Relaxed surfaces of Y2W3O12 (C2/c)

Miller indices refer to the conventional cell with roughly a = 7.6 Å, b = 11.3 Å, c = 11.3 Å, beta = 109.2°. A slab's termination, or an adsorbate's site, needn't be the most stable one. Unless it was free, the lattice is the bulk crystal's, which may come from another functional.

A (010) slab (48 O, 12 W and 8 Y atoms), relaxed in r2SCAN with the first 22 atoms held:
68
Lattice="7.5933 0 0 -3.7223 10.6711 0 0 0 25.8855" pbc="T T F"
W 2.85 5.902 11.342
W -0.84 10.104 11.342
Y -0.947 6.322 11.509
Y 2.956 9.685 11.509
W -0.931 2.668 11.603
O 2.884 7.483 12.177
O -0.874 8.523 12.177
O 6.213 1.143 12.474
O -0.481 4.193 12.474
O 3.175 0.631 12.581
O 2.557 4.705 12.581
O 5.111 5.966 13.305
O -3.101 10.04 13.305
O 0.556 6.478 13.411
O 1.454 9.528 13.411
O 0.949 2.148 13.708
O 4.784 3.188 13.708
W 1.005 8.003 14.283
Y 4.711 0.986 14.376
Y 1.021 4.349 14.376
W 0.914 0.567 14.543
W 4.818 4.769 14.543
O 1.147 5.767 7.556
O 0.863 10.24 7.556
O 4.683 6.459 7.804
O -2.673 9.548 7.804
O 4.791 2.268 8.062
O 0.941 3.068 8.062
W -2.792 8.003 8.707
Y 0.937 0.941 8.844
Y 4.795 4.395 8.844
W 4.738 0.647 8.856
W 0.994 4.688 8.856
O 6.476 0.46 9.489
O -0.744 4.876 9.489
O 2.999 0.795 9.615
O 2.733 4.54 9.615
O -1.346 7.858 9.733
O 3.356 8.148 9.733
O 1.16 6.081 10.549
O 0.85 9.925 10.549
O 0.482 2.373 10.598
O 5.25 2.963 10.598
O 4.587 5.757 10.714
O -2.577 10.25 10.714
O 2.652 0.421 15.171
O 3.081 4.914 15.171
O 6.817 0.746 15.337
O -1.085 4.59 15.337
O 2.418 7.708 15.288
O -0.408 8.298 15.288
O 4.312 2.523 16.152
O 1.42 2.813 16.152
O 4.934 6.131 16.27
O -2.924 9.876 16.27
O 0.818 5.795 16.396
O 1.192 10.211 16.396
W -0.92 5.983 17.03
Y 2.873 6.277 17.041
Y -0.863 9.73 17.041
W 2.93 10.024 17.03
W 2.866 2.668 17.178
O -0.866 7.603 17.823
O 2.876 8.403 17.823
O 2.748 1.123 18.081
O 2.985 4.213 18.081
O 6.805 0.431 18.33
O -1.073 4.904 18.33

A (021) slab (72 O, 18 W and 12 Y atoms), relaxed in r2SCAN:
102
Lattice="7.5933 0 0 0.0744 12.0768 0 0 0 33.388" pbc="T T F"
O 0.38 9.967 7.673
O 4.664 0.762 9.223
O 0.824 0.195 9.278
W 0.703 10.476 9.265
O 0.349 7.52 9.892
O 4.797 7.721 9.9
O 2.24 9.689 9.868
O 6.912 10.006 10.339
W 6.367 7.361 10.711
Y 2.687 7.802 10.812
W 4.722 1.106 10.881
O 4.685 2.903 10.963
Y 0.885 1.422 11.084
O 6.229 5.638 11.092
O 0.969 3.684 11.321
O 6.428 0.717 11.474
O 2.955 0.868 11.594
O 4.618 11.194 11.701
O 1.181 11.36 12.023
O 1.393 6.329 12.096
O 6.387 8.234 12.307
O 4.178 6.737 12.549
O 2.963 9.214 12.496
Y 6.666 10.525 12.524
W 2.932 11.027 12.496
Y 4.906 4.445 12.568
W 1.06 4.735 12.755
O 0.507 1.822 13.322
O 2.718 4.145 13.339
O 6.964 4.536 13.481
O 5.308 2.396 13.569
W 4.764 7.772 13.975
O 5.177 9.55 14.146
O 3.209 11.515 14.143
O 0.675 10.001 14.23
W 6.679 1.621 14.343
O 6.271 11.954 14.385
O 6.098 6.953 14.778
O 4.57 4.773 14.889
O 1.218 5.286 14.874
O 3.429 7.559 15.108
W 2.846 4.641 15.516
O 7.101 2.587 15.814
O 0.92 0.202 15.932
Y 6.663 4.942 15.855
W 0.986 10.482 15.875
O 2.515 3.01 16.042
Y 4.77 10.943 15.967
O 4.768 1.143 16.393
O 2.702 10.075 16.379
O 0.836 8.508 16.657
O 6.907 10.35 16.731
O 2.9 5.638 16.995
O 5.04 8.783 17.009
O 5.153 3.771 17.346
Y 2.972 7.915 17.421
Y 1.005 1.839 17.533
O 6.747 6.579 17.456
W 6.756 8.376 17.513
O 0.566 4.194 17.574
W 4.821 2.14 17.872
O 4.314 11.299 18.28
O 6.449 1.495 18.514
O 3.098 2.008 18.499
O 1.644 11.905 18.61
W 0.989 5.161 19.045
O 1.471 6.904 19.003
O 4.533 7.343 19.245
O 7.067 8.857 19.158
O 2.566 9.308 19.242
W 2.978 11.086 19.413
O 2.36 4.385 19.819
O 0.704 2.245 19.907
O 4.95 2.636 20.049
O 7.161 4.959 20.066
W 6.608 2.046 20.633
O 3.49 0.044 20.839
Y 2.762 2.336 20.82
W 4.81 7.831 20.892
Y 1.076 8.333 20.864
O 4.779 9.644 20.892
O 1.355 10.624 21.081
O 6.275 0.452 21.292
O 6.561 7.498 21.365
O 3.124 7.664 21.687
O 4.713 5.913 21.794
O 1.239 6.064 21.914
O 6.699 3.097 22.067
O 1.438 1.143 22.296
Y 6.783 5.359 22.304
O 2.982 3.878 22.425
W 2.945 5.675 22.507
Y 5.055 11.056 22.576
W 1.375 11.497 22.677
O 0.83 8.852 23.049
O 5.502 9.169 23.52
O 2.945 11.137 23.488
O 7.393 11.338 23.496
O 6.843 6.586 24.11
W 7.039 8.382 24.123
O 3.004 6.019 24.166
O 7.362 8.891 25.715
